Relaxed surfaces of Mg5Si2O8F2 (P21/c)

Miller indices refer to the conventional cell with roughly a = 7.8 Å, b = 4.7 Å, c = 10.3 Å, beta = 109.5°. A slab's termination, or an adsorbate's site, needn't be the most stable one. Unless it was free, the lattice is the bulk crystal's, which may come from another functional.

A (10-2) slab (12 F, 30 Mg, 48 O and 12 Si atoms), relaxed in r2SCAN:
102
Lattice="4.7259 0 0 0 15.562 0 0 0 29.2213" pbc="T T F"
F 3.246 3.958 7.197
F 3.842 11.739 7.197
Mg 4.385 2.578 7.63
Mg 2.704 10.359 7.63
O 3.684 1.01 8.298
O 3.405 8.791 8.298
O 1.1 3.07 8.766
O 1.263 10.851 8.766
Mg 2.463 4.634 8.894
Mg 4.626 12.415 8.894
O 3.392 6.251 9.146
O 3.697 14.032 9.146
Si 2.764 7.72 9.363
Si 4.325 15.501 9.363
O 1.171 7.777 9.472
O 1.192 15.558 9.472
Mg 2.319 1.605 9.789
Mg 0.044 9.386 9.789
O 3.524 3.405 10.111
O 3.565 11.186 10.111
Si 0.403 3.453 10.243
Si 1.96 11.234 10.243
O 1.131 4.875 10.522
O 1.232 12.656 10.522
Mg 0.072 6.562 10.673
Mg 2.291 14.343 10.673
O 3.614 0.424 10.792
O 3.474 8.205 10.792
O 1.084 2.414 11.283
O 1.279 10.195 11.283
Mg 2.417 4.019 12.034
Mg 4.672 11.8 12.034
F 3.706 5.538 12.117
F 3.383 13.319 12.117
F 1.079 7.24 12.291
F 1.284 15.021 12.291
Mg 0.02 1.015 12.37
Mg 2.343 8.796 12.37
O 3.432 2.635 13.098
O 3.657 10.416 13.098
O 1.32 4.619 13.616
O 1.043 12.4 13.616
Mg 4.696 6.3 13.668
Mg 2.392 14.081 13.668
O 3.452 0.186 13.902
O 3.636 7.967 13.902
O 1.111 1.612 14.197
Si 2.724 1.626 14.183
O 1.252 9.393 14.197
Si 4.365 9.407 14.183
Mg 0 3.358 14.611
Mg 2.363 11.139 14.611
Si 2.002 5.091 15.038
O 3.615 5.104 15.024
Si 0.361 12.872 15.038
O 3.474 12.885 15.024
O 1.273 6.53 15.319
O 1.09 14.311 15.319
Mg 0.03 0.417 15.553
O 3.406 2.097 15.605
Mg 2.333 8.198 15.553
O 3.683 9.878 15.605
O 1.294 4.081 16.123
O 1.069 11.862 16.123
Mg 4.706 5.701 16.851
F 3.442 7.257 16.93
Mg 2.383 13.482 16.851
F 3.647 15.038 16.93
F 1.02 1.179 17.105
F 1.343 8.96 17.105
Mg 2.309 2.698 17.187
Mg 0.054 10.479 17.187
O 3.642 4.302 17.939
O 3.447 12.083 17.939
O 1.111 6.293 18.43
O 1.251 14.074 18.43
Mg 4.654 0.154 18.548
Mg 2.435 7.935 18.548
O 3.595 1.841 18.699
O 3.494 9.622 18.699
Si 4.323 3.264 18.978
Si 2.766 11.045 18.978
O 1.202 3.311 19.11
O 1.161 11.092 19.11
Mg 2.407 5.112 19.433
Mg 4.682 12.893 19.433
O 3.534 6.721 19.749
O 3.555 14.502 19.749
Si 0.401 6.778 19.858
Si 1.962 14.559 19.858
O 1.334 0.466 20.075
O 1.029 8.247 20.075
Mg 2.263 2.083 20.328
Mg 0.1 9.864 20.328
O 3.626 3.646 20.456
O 3.463 11.427 20.456
O 1.042 5.706 20.923
O 1.321 13.487 20.923
Mg 0.341 4.139 21.591
Mg 2.022 11.92 21.591
F 1.48 2.759 22.024
F 0.883 10.54 22.024

A (10-2) slab (12 F, 30 Mg, 48 O and 12 Si atoms), relaxed in r2SCAN:
102
Lattice="4.7259 0 0 0 15.562 0 0 0 28.6756" pbc="T T F"
F 1.031 4.004 7.119
F 1.332 11.785 7.119
Mg 2.234 5.347 7.607
Mg 0.129 13.128 7.607
O 3.494 6.86 7.918
O 3.595 14.641 7.918
O 1.26 1.348 8.476
O 1.103 9.129 8.476
Mg 0.088 2.98 8.569
Mg 2.275 10.761 8.569
O 3.604 4.52 8.851
O 3.485 12.301 8.851
O 1.163 6.023 9.12
Si 4.277 6.029 9.071
O 1.2 13.804 9.12
Si 2.811 13.81 9.071
Mg 0.023 0.048 9.4
Mg 2.34 7.829 9.4
O 3.619 1.764 9.842
O 3.47 9.545 9.842
Si 2.002 1.739 9.866
Si 0.361 9.52 9.866
O 1.294 3.192 10.236
O 1.069 10.973 10.236
Mg 2.312 4.848 10.543
O 3.616 6.525 10.487
Mg 0.051 12.629 10.543
O 3.473 14.306 10.487
O 1.325 0.723 10.971
O 1.038 8.504 10.971
Mg 4.706 2.307 11.702
Mg 2.383 10.088 11.702
F 3.427 3.892 11.888
F 3.662 11.673 11.888
F 1.269 5.579 12.031
F 1.094 13.36 12.031
Mg 0.012 7.173 12.093
Mg 2.35 14.954 12.093
O 3.671 0.963 12.826
O 3.418 8.744 12.826
O 1.042 2.941 13.337
O 1.321 10.722 13.337
Mg 2.391 4.619 13.436
Mg 4.698 12.4 13.436
O 3.44 6.297 13.622
O 3.648 14.078 13.622
O 1.102 7.72 13.915
Si 2.716 7.739 13.916
O 1.261 15.501 13.915
Si 4.373 15.52 13.916
Mg 2.363 1.679 14.338
Mg 0 9.46 14.338
Si 0.353 3.4 14.759
O 3.465 3.42 14.76
Si 2.01 11.181 14.759
O 3.624 11.201 14.76
O 1.077 4.842 15.054
O 1.285 12.623 15.054
Mg 0.028 6.52 15.24
Mg 2.335 14.301 15.24
O 3.684 0.418 15.338
O 3.405 8.199 15.338
O 1.055 2.396 15.849
O 1.308 10.177 15.849
Mg 2.375 3.967 16.583
F 3.632 5.561 16.644
Mg 4.713 11.748 16.583
F 3.456 13.342 16.644
F 1.064 7.248 16.788
F 1.299 15.029 16.788
Mg 0.02 1.052 16.974
Mg 2.343 8.833 16.974
O 3.401 2.636 17.705
O 3.688 10.417 17.705
Mg 4.675 6.291 18.133
Mg 2.414 14.072 18.133
O 1.253 4.615 18.189
O 1.11 12.396 18.189
O 3.432 0.167 18.439
O 3.657 7.948 18.439
O 1.107 1.595 18.834
Si 2.724 1.619 18.809
O 1.256 9.376 18.834
Si 4.365 9.4 18.809
Mg 4.703 3.31 19.275
Mg 2.386 11.091 19.275
Si 1.914 5.111 19.605
O 3.526 5.116 19.556
Si 0.449 12.892 19.605
O 3.562 12.897 19.556
O 1.241 6.619 19.824
O 1.122 14.4 19.824
Mg 4.638 0.379 20.106
Mg 2.451 8.16 20.106
O 3.466 2.01 20.2
O 3.623 9.791 20.2
O 1.131 4.279 20.758
O 1.232 12.06 20.758
Mg 4.597 5.793 21.069
Mg 2.492 13.574 21.069
F 3.394 7.135 21.556
F 3.694 14.916 21.556

A (100) slab (8 F, 20 Mg, 32 O and 8 Si atoms), relaxed in r2SCAN:
68
Lattice="4.7259 0 0 0 10.2315 0 0 0 27.8465" pbc="T T F"
F 3.594 3.667 7.237
F 3.494 8.783 7.237
Mg 4.644 0.003 7.397
O 1.149 1.599 7.446
Mg 2.444 5.119 7.397
O 1.213 6.715 7.446
Si 1.936 0.968 8.716
O 3.55 0.988 8.734
Mg 4.663 2.857 8.721
Si 0.427 6.083 8.716
O 3.539 6.104 8.734
Mg 2.426 7.973 8.721
O 1.086 4.551 8.766
O 1.277 9.667 8.766
O 1.27 1.665 10.046
O 1.093 6.78 10.046
Mg 4.721 0.038 10.305
Mg 2.368 5.154 10.305
O 3.662 3.487 10.424
O 3.427 8.603 10.424
Mg 2.319 2.277 11.686
Si 4.367 4.166 11.74
Mg 0.044 7.393 11.686
Si 2.722 9.282 11.74
O 3.398 0.551 11.787
O 1.255 4.165 11.778
O 3.691 5.667 11.787
O 1.108 9.281 11.778
O 3.635 3.416 13.002
O 3.453 8.531 13.002
F 1.05 1.625 13.135
F 1.313 6.74 13.135
Mg 2.332 5.036 13.352
Mg 0.031 10.151 13.352
Mg 4.695 2.642 14.495
Mg 2.394 7.758 14.495
F 3.676 0.937 14.712
F 3.413 6.053 14.712
O 1.272 4.262 14.844
O 1.091 9.378 14.844
O 1.328 2.01 16.06
Si 2.004 3.512 16.106
O 3.618 3.513 16.069
O 1.035 7.126 16.06
Si 0.359 8.628 16.106
O 3.471 8.628 16.069
Mg 2.407 0.285 16.161
Mg 4.682 5.4 16.161
O 1.299 4.19 17.423
O 1.064 9.306 17.423
Mg 0.005 2.524 17.542
Mg 2.358 7.639 17.542
O 3.456 0.897 17.801
O 3.633 6.013 17.801
O 1.176 1.574 19.112
Si 2.79 1.594 19.13
O 3.449 3.127 19.081
Mg 2.3 4.82 19.125
O 1.187 6.689 19.112
Si 4.299 6.71 19.13
O 3.64 8.243 19.081
Mg 0.063 9.936 19.125
O 3.576 0.963 20.401
Mg 0.081 2.558 20.449
O 3.512 6.079 20.401
Mg 2.282 7.674 20.449
F 1.232 4.01 20.61
F 1.131 9.126 20.61

A (11-1) slab (12 F, 30 Mg, 48 O and 12 Si atoms), relaxed in r2SCAN with the first 36 atoms held:
102
Lattice="9.1059 0 0 3.7748 9.9296 0 0 0 26.1116" pbc="T T F"
Mg 6.653 0.932 11.091
Mg 3.988 5.897 11.091
O 4.585 1.006 11.363
Mg 3.594 2.767 11.632
O 3.003 7.688 11.614
Mg 10.073 7.717 11.571
O 8.015 8.419 11.693
O 2.454 4.616 11.775
F 7.333 5.516 11.999
Mg 9.105 2.346 12.329
O 7.032 2.652 12.256
Mg 6.477 7.297 12.268
F 1.952 1.829 12.356
Si 8.448 9.768 12.519
O 5.081 8.842 12.603
O 10.064 9.584 12.729
O 4.691 6.342 13.005
Si 3.892 7.781 12.989
Si 10.736 4.946 13.123
O 9.938 6.385 13.107
O 4.565 3.143 13.383
O 9.547 3.885 13.508
Si 6.181 2.959 13.593
Mg 1.749 0.451 13.783
F 8.902 0.968 13.756
Mg 8.151 5.43 13.843
O 3.821 0.145 13.855
F 7.296 7.211 14.113
O 12.174 8.11 14.337
O 6.614 4.308 14.419
Mg 7.259 0.031 14.48
O 2.52 5.039 14.498
Mg 4.556 5.01 14.541
O 6.268 1.791 14.748
Mg 4.201 1.865 15.021
Mg 10.641 6.83 15.021
O 6.816 0.245 7.376
Mg 6.127 4.834 7.477
O 5.362 6.603 7.672
O 10.619 7.508 7.756
O 4.892 3.46 7.878
Mg 3.418 6.967 8.044
Mg 5.787 1.624 8.076
F 9.762 4.823 8.091
F 4.045 0.795 8.315
O 9.537 1.818 8.372
Si 10.923 8.998 8.394
Mg 9.098 6.556 8.473
Mg 2.211 1.355 8.672
O 7.581 7.851 8.694
O 3.391 8.755 8.821
O 7.142 5.382 9.006
Si 6.353 6.859 8.985
Si 4.059 3.931 9.212
O 3.28 5.364 9.15
O 7.001 2.289 9.461
Si 8.635 2.062 9.636
O 2.876 2.902 9.626
O 10.022 9.228 9.806
Mg 10.536 4.478 9.857
Mg 7.974 9.374 9.852
F 6.005 9.855 9.93
F 9.779 6.292 10.276
O 5.501 7.134 10.341
O 9.029 3.408 10.525
Mg 4.281 9.056 10.548
O 4.975 4.078 10.556
Mg 7.037 4.083 10.635
O 8.691 0.906 10.832
O 2.121 1.94 15.311
O 9.651 8.663 15.547
Mg 10.289 3.766 15.573
Mg 7.635 8.559 15.582
O 5.555 9.342 15.618
O 9.158 5.549 15.783
F 4.876 6.426 15.849
Mg 4.036 8.197 16.196
F 8.666 2.832 16.264
Mg 6.733 3.444 16.257
O 4.676 3.528 16.276
Si 2.181 0.746 16.44
O 11.782 9.757 16.392
O 3.782 0.6 16.719
O 11.357 7.344 16.904
Si 10.542 8.776 16.923
O 7.563 7.306 17.097
Si 8.376 5.89 17.244
Mg 8.439 1.325 17.394
O 2.273 3.94 17.415
O 7.086 4.892 17.456
Mg 5.781 6.409 17.644
Si 3.936 3.881 17.673
O 1.258 1.114 17.762
F 6.715 2.079 17.792
F 4.809 8.027 17.968
Mg 5.081 1.025 18.117
Mg 11.295 5.881 18.121
O 9.92 9.375 18.247
O 4.179 5.321 18.334
O 9.436 5.758 18.448
Mg 2.081 2.517 18.698
O 4.002 2.601 18.741
